Relaxed structures from a DFT study of interstitial Ti at the Lomer edge dislocation in Si (Fd-3m)

They can include metastable forms and reference structures, such as a clean host or a free molecule. Learned potentials proposed many of the starting structures, and made any amorphous part.

The defect in the dipole's cell (Si560Ti, charge +1, net moment 3 μB), relaxed in r2SCAN:
561
Lattice="19.118 -19.3038 -1.9265 19.1181 19.3038 1.9234 0 0 15.3992" pbc="T T T"
Si 19.218 -17.238 0.008
Si 21.23 -15.856 0.001
Si 17.423 -15.815 0.006
Si 15.894 -11.677 -0.001
Si 19.633 -11.73 0.002
Si 23.471 -11.73 -0.001
Si 12.127 -11.555 -0.001
Si 25.45 -10.369 -0.001
Si 10.193 -10.292 -0.001
Si 14.049 -10.291 -0.001
Si 17.784 -10.316 -0.001
Si 21.556 -10.339 -0.001
Si 8.274 -6.473 0
Si 12.114 -6.471 -0.001
Si 15.824 -6.309 -0.001
Si 19.526 -6.194 -0.002
Si 23.39 -6.167 -0.002
Si 27.335 -6.047 0.001
Si 31.261 -6.043 0
Si 10.193 -5.238 -0.001
Si 6.492 -5.023 0
Si 13.896 -5.022 -0.001
Si 17.575 -4.814 -0.002
Si 21.389 -4.806 -0.002
Si 25.279 -4.741 -0.001
Si 33.32 -4.743 0.007
Si 29.292 -4.589 0.005
Si 9.005 -1.245 -0.001
Si 11.386 -1.245 0
Si 5.418 -0.765 0.001
Si 14.975 -0.764 -0.001
Si 1.551 -0.704 0.007
Si 18.845 -0.709 -0.001
Si 22.715 -0.667 -0.001
Si 31.879 -0.589 0.018
Si 35.961 -0.646 0.012
Si 26.653 -0.547 0
Si 34.141 0.858 0.082
Si 18.855 -18.591 1.925
Si 17.588 -14.469 1.934
Si 21.402 -14.49 1.926
Si 19.541 -13.097 1.926
Si 23.401 -13.132 1.924
Si 15.825 -12.99 1.924
Si 10.194 -9.011 1.924
Si 14.049 -9.007 1.924
Si 17.781 -8.981 1.924
Si 21.551 -8.95 1.923
Si 25.444 -8.937 1.924
Si 29.307 -8.931 1.924
Si 8.262 -7.747 1.924
Si 12.125 -7.746 1.924
Si 15.892 -7.62 1.924
Si 19.625 -7.56 1.923
Si 23.468 -7.567 1.924
Si 27.369 -7.49 1.926
Si 10.193 -3.992 1.924
Si 6.584 -3.722 1.925
Si 13.804 -3.721 1.924
Si 17.386 -3.459 1.923
Si 21.21 -3.436 1.923
Si 25.154 -3.344 1.923
Si 33.461 -3.345 1.926
Si 29.289 -3.127 1.929
Si 8.505 -2.477 1.924
Si 11.882 -2.478 1.925
Si 4.989 -2.098 1.925
Si 15.4 -2.097 1.923
Si 19.195 -2.052 1.923
Si 23.05 -2.02 1.923
Si 35.561 -2.012 1.923
Si 27.047 -1.896 1.924
Si 31.544 -1.933 1.936
Si 7.943 1.896 1.925
Si 12.449 1.895 1.924
Si 3.946 2.025 1.927
Si 16.45 2.021 1.924
Si 20.306 2.055 1.923
Si 24.101 2.1 1.924
Si 27.618 2.481 1.924
Si 30.997 2.468 1.924
Si 10.196 3.111 1.924
Si 6.05 3.345 1.925
Si 14.344 3.342 1.924
Si 18.289 3.437 1.924
Si 22.115 3.462 1.924
Si 25.696 3.725 1.924
Si 32.906 3.733 1.92
Si 29.313 3.991 1.921
Si 8.258 7.483 1.924
Si 12.13 7.482 1.924
Si 16.036 7.569 1.924
Si 19.879 7.563 1.923
Si 23.612 7.624 1.923
Si 27.382 7.745 1.922
Si 10.194 8.925 1.924
Si 14.056 8.933 1.924
Si 17.954 8.955 1.924
Si 21.723 8.984 1.923
Si 25.457 9.008 1.922
Si 23.683 12.992 1.923
Si 16.1 13.135 1.922
Si 19.984 13.099 1.93
Si 18.113 14.477 1.948
Si 21.931 14.487 1.926
Si 34.544 2.154 1.998
Si 19.205 -17.246 3.848
Si 21.222 -15.864 3.847
Si 17.396 -15.84 3.848
Si 15.892 -11.677 3.849
Si 19.633 -11.729 3.848
Si 23.47 -11.731 3.848
Si 12.125 -11.553 3.849
Si 25.449 -10.371 3.848
Si 10.192 -10.291 3.849
Si 14.048 -10.29 3.849
Si 17.782 -10.316 3.848
Si 21.556 -10.339 3.848
Si 8.273 -6.473 3.849
Si 12.114 -6.471 3.849
Si 15.824 -6.308 3.849
Si 19.527 -6.193 3.848
Si 23.393 -6.165 3.848
Si 27.341 -6.042 3.849
Si 31.269 -6.039 3.847
Si 10.193 -5.238 3.849
Si 6.491 -5.023 3.849
Si 13.896 -5.022 3.849
Si 17.576 -4.814 3.848
Si 21.391 -4.806 3.848
Si 25.284 -4.74 3.848
Si 33.334 -4.745 3.849
Si 9.004 -1.245 3.849
Si 11.385 -1.245 3.849
Si 14.975 -0.764 3.848
Si 18.846 -0.709 3.848
Si 22.717 -0.667 3.848
Si 31.946 -0.554 3.845
Si 26.657 -0.545 3.848
Si 7.548 0.545 3.849
Si 12.841 0.545 3.849
Si 3.608 0.67 3.85
Si 16.783 0.669 3.848
Si 20.654 0.711 3.848
Si 24.524 0.766 3.848
Si 28.113 1.244 3.847
Si 30.495 1.239 3.849
Si 10.195 4.571 3.849
Si 6.173 4.742 3.85
Si 14.218 4.739 3.849
Si 18.111 4.808 3.849
Si 21.926 4.817 3.848
Si 25.606 5.025 3.848
Si 29.312 5.236 3.847
Si 8.235 6.035 3.849
Si 12.156 6.034 3.849
Si 16.109 6.167 3.849
Si 19.974 6.196 3.849
Si 23.678 6.312 3.848
Si 27.391 6.471 3.847
Si 31.229 6.476 3.848
Si 17.954 10.347 3.848
Si 21.726 10.317 3.85
Si 25.458 10.292 3.848
Si 14.054 10.367 3.849
Si 16.033 11.733 3.849
Si 23.614 11.679 3.849
Si 22.12 15.844 3.849
Si 29.302 -4.583 3.852
Si 5.414 -0.765 3.85
Si 1.545 -0.708 3.851
Si 35.909 -0.666 3.851
Si 34.09 0.75 3.863
Si 33.014 5.028 3.851
Si 19.881 11.735 3.854
Si 12.125 11.815 3.851
Si 18.29 15.878 3.85
Si 20.312 17.253 3.85
Si 18.855 -18.591 5.771
Si 17.588 -14.47 5.762
Si 21.401 -14.49 5.769
Si 19.541 -13.097 5.769
Si 23.401 -13.133 5.771
Si 15.825 -12.99 5.774
Si 10.194 -9.011 5.774
Si 14.049 -9.007 5.773
Si 17.781 -8.981 5.773
Si 21.551 -8.95 5.772
Si 25.446 -8.936 5.772
Si 29.31 -8.929 5.772
Si 8.261 -7.747 5.774
Si 12.124 -7.745 5.774
Si 15.892 -7.62 5.773
Si 19.626 -7.56 5.773
Si 23.469 -7.567 5.772
Si 27.371 -7.489 5.772
Si 10.193 -3.992 5.774
Si 6.584 -3.722 5.774
Si 13.804 -3.721 5.774
Si 17.386 -3.458 5.773
Si 21.212 -3.436 5.773
Si 25.157 -3.342 5.772
Si 33.458 -3.345 5.772
Si 29.301 -3.117 5.772
Si 8.505 -2.477 5.774
Si 11.882 -2.478 5.774
Si 4.988 -2.098 5.774
Si 15.4 -2.097 5.773
Si 19.195 -2.052 5.773
Si 23.052 -2.02 5.773
Si 35.566 -2.025 5.772
Si 27.051 -1.895 5.772
Si 31.558 -1.905 5.772
Si 7.942 1.895 5.774
Si 12.449 1.894 5.774
Si 3.943 2.023 5.774
Si 16.449 2.021 5.773
Si 20.306 2.054 5.773
Si 24.101 2.099 5.773
Si 34.522 2.105 5.772
Si 27.62 2.479 5.772
Si 30.999 2.472 5.772
Si 10.196 3.11 5.774
Si 6.048 3.344 5.774
Si 14.343 3.342 5.774
Si 18.289 3.437 5.773
Si 22.114 3.462 5.773
Si 25.698 3.723 5.772
Si 32.918 3.72 5.772
Si 29.312 3.99 5.772
Si 8.257 7.482 5.774
Si 12.13 7.482 5.774
Si 16.036 7.569 5.774
Si 19.878 7.564 5.773
Si 23.612 7.623 5.774
Si 27.381 7.745 5.773
Si 10.193 8.924 5.775
Si 14.056 8.933 5.774
Si 17.953 8.957 5.774
Si 21.723 8.984 5.775
Si 25.457 9.009 5.773
Si 23.682 12.993 5.773
Si 16.109 13.135 5.774
Si 19.975 13.112 5.772
Si 18.108 14.499 5.773
Si 21.929 14.487 5.774
Si 19.217 -17.239 7.689
Si 21.229 -15.857 7.695
Si 17.423 -15.815 7.691
Si 15.894 -11.677 7.698
Si 19.633 -11.73 7.694
Si 23.47 -11.731 7.695
Si 12.127 -11.555 7.698
Si 25.449 -10.371 7.695
Si 10.193 -10.292 7.699
Si 14.049 -10.291 7.698
Si 17.783 -10.316 7.698
Si 21.556 -10.34 7.695
Si 8.273 -6.472 7.699
Si 12.114 -6.471 7.698
Si 15.824 -6.308 7.698
Si 19.527 -6.193 7.697
Si 23.392 -6.166 7.697
Si 27.341 -6.042 7.694
Si 31.269 -6.039 7.696
Si 10.193 -5.237 7.699
Si 6.49 -5.023 7.699
Si 13.896 -5.022 7.698
Si 17.576 -4.814 7.698
Si 21.391 -4.806 7.697
Si 25.283 -4.74 7.696
Si 33.334 -4.746 7.695
Si 29.302 -4.584 7.692
Si 9.004 -1.245 7.698
Si 11.385 -1.245 7.699
Si 5.414 -0.765 7.699
Si 14.975 -0.765 7.698
Si 1.545 -0.708 7.697
Si 18.846 -0.709 7.698
Si 22.717 -0.667 7.697
Si 35.909 -0.666 7.692
Si 31.945 -0.554 7.699
Si 26.657 -0.545 7.696
Si 7.548 0.545 7.699
Si 12.841 0.545 7.698
Si 3.608 0.67 7.699
Si 16.783 0.669 7.698
Si 20.654 0.711 7.698
Si 34.089 0.75 7.681
Si 24.524 0.766 7.697
Si 28.113 1.244 7.697
Si 30.495 1.239 7.696
Si 10.195 4.571 7.698
Si 6.173 4.742 7.698
Si 14.218 4.739 7.699
Si 18.111 4.807 7.698
Si 21.926 4.818 7.698
Si 25.606 5.024 7.697
Si 33.014 5.028 7.693
Si 29.313 5.236 7.697
Si 8.234 6.035 7.698
Si 12.157 6.034 7.699
Si 16.109 6.167 7.699
Si 19.974 6.196 7.698
Si 23.679 6.31 7.697
Si 27.391 6.47 7.698
Si 31.229 6.475 7.696
Si 17.955 10.347 7.699
Si 21.722 10.323 7.698
Si 25.457 10.293 7.698
Si 14.056 10.368 7.699
Si 16.036 11.732 7.699
Si 19.876 11.745 7.698
Si 23.613 11.681 7.698
Si 12.129 11.817 7.698
Si 22.12 15.844 7.698
Si 18.293 15.868 7.699
Si 20.31 17.251 7.698
Si 34.544 2.153 9.547
Si 18.877 -18.564 9.623
Si 17.596 -14.463 9.618
Si 21.405 -14.487 9.619
Si 19.547 -13.092 9.619
Si 23.404 -13.13 9.621
Si 15.829 -12.988 9.624
Si 10.194 -9.011 9.623
Si 14.049 -9.007 9.623
Si 17.782 -8.981 9.622
Si 21.55 -8.952 9.621
Si 25.444 -8.938 9.62
Si 29.307 -8.931 9.62
Si 8.262 -7.747 9.623
Si 12.125 -7.746 9.623
Si 15.892 -7.62 9.623
Si 19.626 -7.56 9.622
Si 23.467 -7.568 9.621
Si 27.369 -7.491 9.618
Si 10.193 -3.992 9.623
Si 6.584 -3.722 9.623
Si 13.804 -3.721 9.623
Si 17.386 -3.459 9.622
Si 21.21 -3.436 9.622
Si 25.154 -3.344 9.621
Si 33.461 -3.345 9.617
Si 29.289 -3.128 9.615
Si 8.505 -2.477 9.623
Si 11.882 -2.478 9.624
Si 4.989 -2.098 9.624
Si 15.4 -2.097 9.623
Si 19.195 -2.052 9.623
Si 23.05 -2.02 9.622
Si 35.561 -2.012 9.62
Si 27.047 -1.896 9.62
Si 31.544 -1.934 9.608
Si 7.943 1.895 9.623
Si 12.449 1.895 9.623
Si 3.946 2.024 9.622
Si 16.45 2.021 9.623
Si 20.306 2.055 9.622
Si 24.101 2.1 9.622
Si 27.618 2.481 9.62
Si 30.997 2.468 9.621
Si 10.197 3.11 9.623
Si 6.05 3.345 9.623
Si 14.344 3.342 9.623
Si 18.289 3.437 9.623
Si 22.114 3.462 9.623
Si 25.696 3.725 9.622
Si 32.906 3.733 9.624
Si 29.312 3.991 9.623
Si 8.258 7.482 9.623
Si 12.13 7.482 9.623
Si 16.037 7.569 9.623
Si 19.878 7.563 9.623
Si 23.613 7.623 9.621
Si 27.382 7.745 9.623
Si 10.193 8.924 9.622
Si 14.056 8.933 9.623
Si 17.954 8.957 9.624
Si 21.723 8.984 9.62
Si 25.457 9.008 9.623
Si 23.681 12.993 9.622
Si 16.109 13.135 9.623
Si 19.975 13.112 9.624
Si 18.108 14.499 9.624
Si 21.929 14.487 9.623
Si 19.239 -17.231 11.548
Si 21.243 -15.852 11.547
Si 17.449 -15.809 11.547
Si 15.895 -11.675 11.548
Si 19.633 -11.73 11.547
Si 23.471 -11.73 11.547
Si 12.126 -11.553 11.548
Si 25.45 -10.369 11.546
Si 10.193 -10.291 11.548
Si 14.049 -10.29 11.548
Si 17.785 -10.315 11.548
Si 21.556 -10.34 11.547
Si 8.274 -6.473 11.549
Si 12.114 -6.471 11.548
Si 15.824 -6.309 11.548
Si 19.526 -6.194 11.547
Si 23.389 -6.168 11.546
Si 27.334 -6.048 11.543
Si 31.261 -6.043 11.544
Si 10.193 -5.238 11.548
Si 6.492 -5.023 11.548
Si 13.897 -5.022 11.548
Si 17.575 -4.814 11.547
Si 21.389 -4.806 11.547
Si 25.279 -4.742 11.545
Si 33.32 -4.743 11.537
Si 29.291 -4.59 11.538
Si 9.005 -1.245 11.548
Si 11.386 -1.245 11.549
Si 5.418 -0.765 11.547
Si 14.975 -0.764 11.548
Si 1.55 -0.704 11.542
Si 18.845 -0.709 11.548
Si 22.715 -0.667 11.547
Si 31.878 -0.589 11.525
Si 35.961 -0.646 11.532
Si 26.652 -0.547 11.545
Si 7.551 0.546 11.548
Si 12.842 0.545 11.548
Si 3.614 0.674 11.548
Si 16.782 0.669 11.548
Si 20.654 0.712 11.547
Si 24.522 0.767 11.546
Si 34.138 0.855 11.463
Si 28.105 1.247 11.546
Si 30.486 1.242 11.547
Si 10.196 4.571 11.548
Si 6.175 4.742 11.548
Si 14.219 4.739 11.549
Si 18.111 4.807 11.548
Si 21.928 4.817 11.548
Si 25.607 5.025 11.547
Si 29.316 5.235 11.549
Si 8.236 6.036 11.548
Si 12.157 6.034 11.548
Si 16.11 6.167 11.548
Si 19.975 6.196 11.548
Si 23.678 6.312 11.547
Si 27.393 6.47 11.548
Si 31.232 6.475 11.547
Si 17.953 10.347 11.549
Si 21.726 10.317 11.546
Si 25.458 10.293 11.547
Si 14.054 10.367 11.548
Si 16.033 11.733 11.548
Si 19.881 11.735 11.543
Si 23.614 11.68 11.546
Si 12.125 11.815 11.546
Si 22.12 15.844 11.547
Si 18.29 15.878 11.547
Si 20.311 17.253 11.545
Si 33.019 5.029 11.55
Si 18.112 14.477 13.449
Si 18.877 -18.563 13.473
Si 17.596 -14.464 13.477
Si 21.406 -14.487 13.475
Si 19.546 -13.092 13.476
Si 23.404 -13.13 13.473
Si 15.829 -12.988 13.472
Si 10.194 -9.011 13.474
Si 14.049 -9.007 13.473
Si 17.782 -8.981 13.473
Si 21.55 -8.952 13.473
Si 25.445 -8.936 13.472
Si 29.308 -8.93 13.472
Si 8.262 -7.747 13.474
Si 12.125 -7.745 13.473
Si 15.892 -7.62 13.473
Si 19.626 -7.56 13.473
Si 23.468 -7.568 13.472
Si 27.37 -7.489 13.472
Si 10.197 -3.993 13.473
Si 6.591 -3.724 13.474
Si 13.805 -3.722 13.473
Si 17.384 -3.459 13.472
Si 21.204 -3.437 13.472
Si 33.415 -3.366 13.472
Si 25.137 -3.347 13.472
Si 29.23 -3.148 13.471
Si 8.51 -2.477 13.473
Si 11.884 -2.478 13.474
Si 5.001 -2.096 13.474
Si 15.399 -2.097 13.473
Si 19.192 -2.052 13.473
Si 35.738 -2.08 13.471
Si 23.041 -2.02 13.472
Si 27.02 -1.897 13.472
Si 31.482 -1.936 13.472
Ti 33.875 -0.549 13.473
Si 7.946 1.896 13.473
Si 12.45 1.894 13.473
Si 3.954 2.025 13.474
Si 16.45 2.021 13.473
Si 20.307 2.055 13.473
Si 24.104 2.099 13.473
Si 34.59 2.165 13.472
Si 27.622 2.484 13.471
Si 31.011 2.46 13.472
Si 10.198 3.111 13.473
Si 6.055 3.346 13.473
Si 14.344 3.342 13.473
Si 18.29 3.437 13.473
Si 22.117 3.461 13.473
Si 25.698 3.726 13.472
Si 32.924 3.72 13.471
Si 29.325 3.985 13.472
Si 8.258 7.482 13.473
Si 12.13 7.482 13.473
Si 16.036 7.569 13.473
Si 19.879 7.563 13.473
Si 23.612 7.624 13.472
Si 27.381 7.746 13.472
Si 10.194 8.925 13.473
Si 14.056 8.933 13.473
Si 17.954 8.955 13.473
Si 21.722 8.984 13.472
Si 25.457 9.009 13.472
Si 23.683 12.992 13.472
Si 16.1 13.135 13.476
Si 19.984 13.099 13.467
Si 21.931 14.487 13.471
Si 7.551 0.546 15.399
Si 12.842 0.545 15.398
Si 3.614 0.674 15.4
Si 16.782 0.669 15.398
Si 20.654 0.712 15.398
Si 24.522 0.766 15.399
Si 28.105 1.247 15.397
Si 30.486 1.242 15.397
Si 10.196 4.571 15.398
Si 6.175 4.742 15.399
Si 14.219 4.739 15.398
Si 18.111 4.807 15.398
Si 21.928 4.817 15.398
Si 25.607 5.025 15.398
Si 33.019 5.029 15.393
Si 29.316 5.235 15.395
Si 8.236 6.036 15.399
Si 12.157 6.034 15.398
Si 16.11 6.167 15.398
Si 19.975 6.196 15.398
Si 23.679 6.312 15.397
Si 27.393 6.47 15.396
Si 31.232 6.475 15.396
Si 17.954 10.346 15.398
Si 21.724 10.32 15.397
Si 25.457 10.293 15.397
Si 14.053 10.367 15.398
Si 16.033 11.73 15.398
Si 19.877 11.739 15.398
Si 23.613 11.68 15.397
Si 12.127 11.818 15.398
Si 18.399 15.792 15.398
Si 22.14 15.84 15.398
Si 20.345 17.262 15.398
